Relaxed surfaces of USiAl3 (Cmmm)

Miller indices refer to the conventional cell with roughly a = 4.2 Å, b = 20.2 Å, c = 4.2 Å. A slab's termination, or an adsorbate's site, needn't be the most stable one. Unless it was free, the lattice is the bulk crystal's, which may come from another functional.

A (010) slab (12 Al, 4 Si and 4 U atoms), relaxed in PBE:
20
Lattice="5.9788 0 0 -0.0356 5.9787 0 0 0 23.6793" pbc="T T F"
Al 1.483 1.492 7.783
Al 4.473 1.492 7.778
Al 1.465 4.481 7.778
Al 4.455 4.482 7.783
Al 2.969 2.987 9.796
Al 5.941 5.976 9.796
U 5.958 2.987 9.935
U 2.951 5.976 9.935
Si 1.483 1.492 11.84
Si 4.473 1.492 11.84
Si 1.465 4.481 11.84
Si 4.455 4.481 11.84
U 5.958 2.987 13.744
U 2.951 5.976 13.744
Al 2.969 2.987 13.883
Al 5.941 5.976 13.883
Al 1.483 1.492 15.896
Al 4.473 1.492 15.901
Al 1.465 4.481 15.901
Al 4.455 4.481 15.896

A (010) slab with Cl added as an adsorbate (12 Al, 1 Cl, 4 Si and 4 U atoms), relaxed in PBE with the first 12 atoms held:
21
Lattice="5.9788 0 0 -0.0356 5.9787 0 0 0 23.6793" pbc="T T F"
Al 1.483 1.492 6.533
Al 4.473 1.492 6.528
Al 1.465 4.481 6.528
Al 4.455 4.482 6.533
Al 2.969 2.987 8.546
Al 5.941 5.976 8.546
U 5.958 2.987 8.685
U 2.951 5.976 8.685
Si 1.483 1.492 10.59
Si 4.473 1.492 10.59
Si 1.465 4.481 10.59
Si 4.455 4.481 10.59
Al 2.977 2.986 12.445
U 5.96 2.987 12.517
U 2.945 5.975 12.479
Al 5.938 5.977 12.811
Al 4.287 1.623 14.585
Al 4.271 4.352 14.581
Al 1.54 1.574 14.721
Al 1.522 4.401 14.726
Cl 0.902 5.971 16.473

A (010) slab with Cl added as an adsorbate (12 Al, 1 Cl, 4 Si and 4 U atoms), relaxed in PBE with the first 12 atoms held:
21
Lattice="5.9788 0 0 -0.0356 5.9787 0 0 0 23.6793" pbc="T T F"
Al 1.483 1.492 6.533
Al 4.473 1.492 6.528
Al 1.465 4.481 6.528
Al 4.455 4.482 6.533
Al 2.969 2.987 8.546
Al 5.941 5.976 8.546
U 5.958 2.987 8.685
U 2.951 5.976 8.685
Si 1.483 1.492 10.59
Si 4.473 1.492 10.59
Si 1.465 4.481 10.59
Si 4.455 4.481 10.59
Al 2.969 2.987 12.454
U 5.958 2.987 12.498
U 2.951 5.976 12.498
Al 5.941 5.976 12.759
Al 1.573 1.583 14.642
Al 4.372 1.592 14.644
Al 1.565 4.382 14.644
Al 4.364 4.391 14.642
Cl 5.941 5.977 16.347

A (010) slab with OH added as an adsorbate (12 Al, 1 H, 1 O, 4 Si and 4 U atoms), relaxed in PBE with the first 12 atoms held:
22
Lattice="5.9788 0 0 -0.0356 5.9787 0 0 0 23.6793" pbc="T T F"
Al 1.483 1.492 6.533
Al 4.473 1.492 6.528
Al 1.465 4.481 6.528
Al 4.455 4.482 6.533
Al 2.969 2.987 8.546
Al 5.941 5.976 8.546
U 5.958 2.987 8.685
U 2.951 5.976 8.685
Si 1.483 1.492 10.59
Si 4.473 1.492 10.59
Si 1.465 4.481 10.59
Si 4.455 4.481 10.59
Al 2.97 2.977 12.482
U 5.959 2.995 12.455
U 2.95 5.971 12.54
Al 5.975 0.006 12.746
Al 1.598 1.687 14.589
Al 4.353 1.687 14.593
Al 1.466 4.47 14.762
Al 4.451 4.469 14.758
O 5.947 4.759 15.965
H -0.033 5.607 16.447
